Relaxed structures: Pmmn Cu3Al(021) on P4/nmm BaHfN2(001)

2 cells of Cu3Al(021) on 5 of BaHfN2(001), with [100] along [100]; the film is strained by −0.3% and −1.2% in the plane and +0.7% along its normal. The learned potential PET-MAD placed the film on the substrate, for up to three pairs of terminations. DFT then relaxed up to 6 Å on each side of the interface, with the rest of the substrate held and the rest of the film rigid, and the same atoms of each slab alone.

The interface (24 Al, 30 Ba, 72 Cu, 30 Hf and 60 N atoms), relaxed in r2SCAN+rVV10:
216
Lattice="4.1228 0 0 0 20.6139 0 0 0 50.4" pbc="T T F"
Ba 0.004 2.057 6.891
Ba 0.004 6.18 6.891
Ba 0.004 10.303 6.891
Ba 0.004 14.426 6.891
Ba 0.004 18.548 6.891
N 2.055 4.116 7.239
N 2.055 8.239 7.239
N 2.055 12.362 7.239
N 2.055 16.484 7.239
N 2.055 20.607 7.239
Hf 2.061 4.12 9.203
Hf 2.061 8.243 9.203
Hf 2.061 12.366 9.203
Hf 2.061 16.489 9.203
Hf 2.061 20.611 9.203
N 0 -0.001 9.924
N 2.062 2.059 9.925
N 0 4.122 9.924
N 2.062 6.182 9.925
N 0 8.244 9.924
N 2.062 10.305 9.925
N 0 12.367 9.924
N 2.062 14.428 9.925
N 0 16.49 9.924
N 2.062 18.55 9.925
Hf 0.001 2.061 10.635
Hf 0.001 6.184 10.635
Hf 0.001 10.306 10.635
Hf 0.001 14.429 10.635
Hf 0.001 18.552 10.635
N 0 2.061 12.614
N 0 6.184 12.614
N 0 10.307 12.614
N 0 14.43 12.614
N 0 18.553 12.614
Ba 2.061 0 12.831
Ba 2.061 4.123 12.831
Ba 2.061 8.246 12.831
Ba 2.061 12.368 12.831
Ba 2.061 16.491 12.831
Ba 0 2.061 15.363
Ba 0 6.184 15.363
Ba 0 10.307 15.363
Ba 0 14.43 15.363
Ba 0 18.553 15.363
N 2.061 0 15.58
N 2.061 4.123 15.58
N 2.061 8.246 15.58
N 2.061 12.368 15.58
N 2.061 16.491 15.58
Hf 2.061 0 17.56
Hf 2.061 4.123 17.56
Hf 2.061 8.246 17.56
Hf 2.061 12.368 17.56
Hf 2.061 16.491 17.56
N 0 0 18.275
N 2.061 2.061 18.275
N 0 4.123 18.275
N 2.061 6.184 18.275
N 0 8.246 18.275
N 2.061 10.307 18.275
N 0 12.368 18.275
N 2.061 14.43 18.275
N 0 16.491 18.275
N 2.061 18.553 18.275
Hf 0 2.061 18.989
Hf 0 6.184 18.989
Hf 0 10.307 18.989
Hf 0 14.43 18.989
Hf 0 18.553 18.989
N 0 2.061 20.969
N 0 6.184 20.969
N 0 10.307 20.969
N 0 14.43 20.969
N 0 18.553 20.969
Ba 2.061 0 21.187
Ba 2.061 4.123 21.187
Ba 2.061 8.246 21.187
Ba 2.061 12.368 21.187
Ba 2.061 16.491 21.187
Ba 0 2.061 23.719
Ba 0 6.184 23.719
Ba 0 10.307 23.719
Ba 0 14.43 23.719
Ba 0 18.553 23.719
N 2.061 0 23.936
N 2.061 4.123 23.936
N 2.061 8.246 23.936
N 2.061 12.368 23.936
N 2.061 16.491 23.936
Hf 2.062 0.004 25.894
Hf 2.062 4.124 25.896
Hf 2.062 8.237 25.927
Hf 2.062 12.383 25.928
Hf 2.062 16.492 25.895
N 0 0.007 26.574
N 2.062 2.068 26.6
N 0 4.126 26.591
N 2.062 10.309 26.611
N 0 16.492 26.596
N 2.062 18.554 26.586
N 2.062 6.17 26.674
N 0 8.219 26.68
N 0 12.4 26.676
N 2.062 14.448 26.674
Hf 0 2.045 27.303
Hf 0 18.582 27.295
Hf 0.001 6.135 27.39
Hf 0.001 10.313 27.366
Hf 0.001 14.479 27.397
N 0.001 2.076 29.263
Ba 2.062 3.928 29.33
N 0.001 10.317 29.324
Ba 2.062 16.69 29.295
N 0.001 18.554 29.25
N 0.001 5.952 29.383
N 0.001 14.677 29.39
Ba 2.061 0.024 29.538
Ba 2.063 8.228 29.52
Ba 2.063 12.369 29.574
Cu 0.001 2.413 31.345
Al 0.001 5.589 31.278
Al 0.001 15.098 31.277
Cu 0.001 18.192 31.298
Cu 0.001 10.332 31.385
Cu 0.001 20.6 32.044
Cu 0.001 7.898 32.11
Cu 0.001 12.79 32.072
Cu 2.062 16.634 32.316
Cu 2.062 3.971 32.355
Cu 2.062 1.386 32.533
Cu 2.062 6.489 32.482
Cu 2.062 14.176 32.491
Al 2.062 19.143 32.537
Al 2.062 9.171 32.611
Cu 2.062 11.6 32.611
Cu 0 3.892 33.715
Cu 0.001 16.798 33.68
Al 0.001 1.39 33.983
Cu 0.001 6.407 34.004
Cu 0.001 14.241 34.022
Al 0.001 11.523 34.069
Cu 0.001 19.281 34.053
Cu 0.001 9.052 34.171
Cu 2.062 2.651 34.721
Al 2.062 5.141 34.714
Cu 2.062 7.725 34.73
Cu 2.062 12.932 34.739
Al 2.062 15.512 34.707
Cu 2.062 18.009 34.743
Cu 2.062 20.61 34.704
Cu 2.062 10.307 34.839
Cu 0.001 0.022 36.222
Cu 0.001 2.618 36.192
Cu 0.001 5.124 36.201
Cu 0.001 12.918 36.221
Cu 0.001 15.484 36.209
Al 0.001 18.026 36.216
Al 0.001 7.712 36.254
Cu 0.001 10.325 36.324
Al 2.062 1.3 36.978
Cu 2.063 3.886 36.975
Cu 2.061 6.467 36.978
Cu 2.063 9.041 36.967
Al 2.062 11.607 36.978
Cu 2.063 14.193 36.975
Cu 2.061 16.774 36.978
Cu 2.063 19.348 36.967
Cu 0.001 1.279 38.473
Al 0.001 3.867 38.469
Cu 0 6.433 38.479
Cu 0.002 9.007 38.468
Cu 0.001 11.586 38.473
Al 0.001 14.174 38.469
Cu 0 16.74 38.479
Cu 0.002 19.314 38.468
Cu 2.063 0.001 39.174
Cu 2.061 2.58 39.185
Cu 2.062 5.155 39.188
Al 2.061 7.724 39.185
Cu 2.063 10.309 39.174
Cu 2.061 12.888 39.185
Cu 2.062 15.462 39.188
Al 2.061 18.031 39.185
Al 0 0.013 40.681
Cu 0 2.583 40.67
Cu 0.001 5.176 40.693
Cu 0 7.725 40.69
Al 0 10.32 40.681
Cu 0 12.89 40.67
Cu 0.001 15.483 40.693
Cu 0 18.032 40.69
Cu 2.062 1.291 41.356
Al 2.061 3.866 41.397
Cu 2.062 6.453 41.366
Cu 2.061 9.029 41.367
Cu 2.062 11.598 41.356
Al 2.061 14.173 41.397
Cu 2.062 16.76 41.366
Cu 2.061 19.336 41.367
Cu 4.121 1.305 42.926
Cu 4.121 3.864 42.917
Cu 4.122 9.033 42.926
Cu 4.121 11.612 42.926
Cu 4.121 14.171 42.917
Cu 4.122 19.34 42.926
Al 4.121 6.461 43.015
Al 4.121 16.768 43.015
Cu 2.059 2.576 43.525
Cu 2.059 5.146 43.533
Cu 2.06 7.754 43.501
Cu 2.059 12.883 43.525
Cu 2.059 15.453 43.533
Cu 2.06 18.061 43.501
Al 2.058 0.01 43.575
Al 2.058 10.317 43.575

The strained slab of Pmmn Cu3Al(021) alone (24 Al and 72 Cu atoms), relaxed in r2SCAN+rVV10:
96
Lattice="4.1228 0 0 0 20.6139 0 0 0 25.6" pbc="T T F"
Al 4.122 5.16 6.948
Al 4.122 15.467 6.948
Cu 4.122 0.047 6.958
Cu 4.122 2.593 6.981
Cu 4.122 7.744 6.999
Cu 4.122 10.354 6.958
Cu 4.122 12.899 6.981
Cu 4.122 18.051 6.999
Al 2.061 9.037 7.463
Al 2.061 19.343 7.463
Cu 2.061 1.315 7.583
Cu 2.061 3.869 7.585
Cu 2.061 6.463 7.563
Cu 2.061 11.622 7.583
Cu 2.061 14.176 7.585
Cu 2.061 16.77 7.563
Al 0 1.312 9.101
Cu 0 6.464 9.129
Cu 0 9.032 9.12
Al 0 11.619 9.101
Cu 0 16.771 9.129
Cu 0 19.339 9.12
Cu 0 3.885 9.158
Cu 0 14.192 9.158
Cu 2.061 2.598 9.837
Al 2.061 5.179 9.814
Cu 2.061 7.772 9.802
Cu 2.061 10.304 9.815
Cu 2.061 12.905 9.837
Al 2.061 15.486 9.814
Cu 2.061 18.079 9.802
Cu 2.061 20.611 9.815
Cu 0 0.026 11.329
Cu 0 2.598 11.329
Cu 0 5.171 11.336
Al 0 7.762 11.326
Cu 0 10.334 11.329
Cu 0 12.905 11.329
Cu 0 15.478 11.336
Al 0 18.069 11.326
Cu 2.062 9.054 12.043
Cu 2.062 19.361 12.043
Al 2.061 1.313 12.055
Cu 2.062 3.899 12.051
Cu 2.061 6.48 12.055
Al 2.061 11.62 12.055
Cu 2.062 14.206 12.051
Cu 2.061 16.787 12.055
Cu 0 1.292 13.549
Al 0 3.88 13.545
Cu 0.001 9.02 13.544
Cu 0 11.599 13.549
Al 0 14.187 13.545
Cu 0.001 19.327 13.544
Cu 0 6.446 13.555
Cu 0 16.753 13.555
Cu 2.062 0.014 14.25
Cu 2.061 2.593 14.262
Cu 2.062 5.168 14.264
Al 2.061 7.737 14.261
Cu 2.062 10.321 14.25
Cu 2.061 12.9 14.262
Cu 2.062 15.475 14.264
Al 2.061 18.044 14.261
Cu 4.122 2.595 15.747
Cu 4.122 12.903 15.747
Al 0 0.026 15.758
Cu 0.001 5.189 15.77
Cu 4.122 7.738 15.767
Al 0 10.333 15.758
Cu 0.001 15.496 15.77
Cu 4.122 18.045 15.767
Cu 2.061 1.304 16.432
Cu 2.061 6.466 16.443
Cu 2.06 9.042 16.444
Cu 2.061 11.611 16.432
Cu 2.061 16.773 16.443
Cu 2.06 19.349 16.444
Al 2.061 3.878 16.474
Al 2.061 14.185 16.474
Cu 4.12 1.318 18.002
Cu 4.121 3.877 17.993
Cu 4.121 9.046 18.003
Cu 4.12 11.625 18.002
Cu 4.121 14.184 17.993
Cu 4.121 19.353 18.003
Al 4.12 6.474 18.092
Al 4.12 16.781 18.092
Cu 2.058 2.589 18.602
Cu 2.058 5.159 18.61
Cu 2.059 7.767 18.577
Cu 2.058 12.896 18.602
Cu 2.058 15.466 18.61
Cu 2.059 18.074 18.577
Al 2.058 0.023 18.651
Al 2.058 10.33 18.651
